Relaxed structures: P3121 Te(10-10) on P63/mmc InSe(0001)

6 cells of Te(10-10) on 11 of InSe(0001), with [2-423] along [5-4-10]; the film is strained by −0.7% and −2.5% in the plane and +2.6% along its normal. The learned potential PET-MAD placed the film on the substrate, for up to three pairs of terminations. DFT then relaxed up to 6 Å on each side of the interface, with the rest of the substrate held and the rest of the film rigid, and the same atoms of each slab alone.

The strained slab of P3121 Te(10-10) alone (Te108), relaxed in r2SCAN+rVV10:
108
Lattice="-2.0128 10.4589 0 -14.0897 -3.4863 0 0 0 35.84" pbc="T T F"
Te -9.193 0.39 6.933
Te -2.148 2.133 6.933
Te -14.561 2.714 6.934
Te -7.515 4.458 6.933
Te -12.883 6.781 6.934
Te -5.838 8.525 6.933
Te -11.697 -0.442 7.897
Te -4.653 1.301 7.898
Te -10.019 3.626 7.898
Te -2.976 5.368 7.897
Te -15.388 5.95 7.898
Te -8.342 7.693 7.898
Te -7.45 -0.373 8.974
Te -0.405 1.37 8.975
Te -12.817 1.951 8.975
Te -5.773 3.695 8.975
Te -11.14 6.019 8.974
Te -4.096 7.762 8.975
Te -10.199 -1.631 10.922
Te -3.154 0.113 10.922
Te -8.521 2.437 10.922
Te -1.476 4.18 10.922
Te -13.889 4.761 10.922
Te -6.844 6.504 10.922
Te -12.712 -2.504 11.963
Te -5.667 -0.761 11.963
Te -11.035 1.564 11.963
Te -3.99 3.307 11.963
Te -9.357 5.631 11.963
Te -2.313 7.374 11.963
Te -13.824 -0.094 12.995
Te -6.779 1.649 12.995
Te -12.146 3.973 12.995
Te -5.102 5.717 12.995
Te -10.469 8.041 12.995
Te -3.424 9.784 12.995
Te -9.393 0.41 14.876
Te -2.348 2.154 14.876
Te -14.761 2.735 14.876
Te -7.716 4.478 14.876
Te -13.083 6.802 14.876
Te -6.038 8.545 14.876
Te -11.874 -0.47 15.932
Te -4.829 1.273 15.932
Te -10.196 3.597 15.932
Te -3.151 5.34 15.932
Te -15.564 5.921 15.932
Te -8.519 7.665 15.932
Te -7.618 -0.384 16.963
Te -0.573 1.359 16.963
Te -12.985 1.94 16.963
Te -5.94 3.683 16.963
Te -11.308 6.007 16.963
Te -4.263 7.75 16.963
Te -10.232 -1.623 18.845
Te -3.187 0.12 18.845
Te -8.554 2.444 18.845
Te -1.51 4.187 18.845
Te -13.922 4.768 18.845
Te -6.877 6.511 18.845
Te -12.712 -2.504 19.9
Te -5.667 -0.761 19.9
Te -11.035 1.564 19.9
Te -3.99 3.307 19.9
Te -9.357 5.631 19.9
Te -2.313 7.374 19.9
Te -13.824 -0.094 20.931
Te -6.779 1.649 20.931
Te -12.146 3.973 20.931
Te -5.102 5.717 20.931
Te -10.469 8.041 20.931
Te -3.424 9.784 20.931
Te -9.393 0.41 22.813
Te -2.348 2.154 22.813
Te -14.761 2.735 22.813
Te -7.716 4.478 22.813
Te -13.083 6.802 22.813
Te -6.038 8.545 22.813
Te -11.874 -0.47 23.869
Te -4.829 1.273 23.869
Te -10.196 3.597 23.869
Te -3.151 5.34 23.869
Te -15.564 5.921 23.869
Te -8.519 7.665 23.869
Te -7.68 -0.425 24.901
Te -0.635 1.318 24.901
Te -13.048 1.899 24.901
Te -6.003 3.642 24.901
Te -11.37 5.966 24.901
Te -4.325 7.709 24.901
Te -10.473 -1.701 26.896
Te -3.428 0.042 26.896
Te -8.796 2.366 26.896
Te -1.751 4.109 26.896
Te -14.163 4.69 26.896
Te -7.118 6.433 26.896
Te -12.96 -2.58 28.011
Te -5.916 -0.837 28.011
Te -11.283 1.488 28.011
Te -4.238 3.231 28.011
Te -9.606 5.555 28.011
Te -2.561 7.298 28.011
Te -14.143 -0.245 28.966
Te -7.098 1.498 28.966
Te -12.466 3.822 28.966
Te -5.421 5.566 28.966
Te -10.788 7.89 28.966
Te -3.744 9.633 28.966
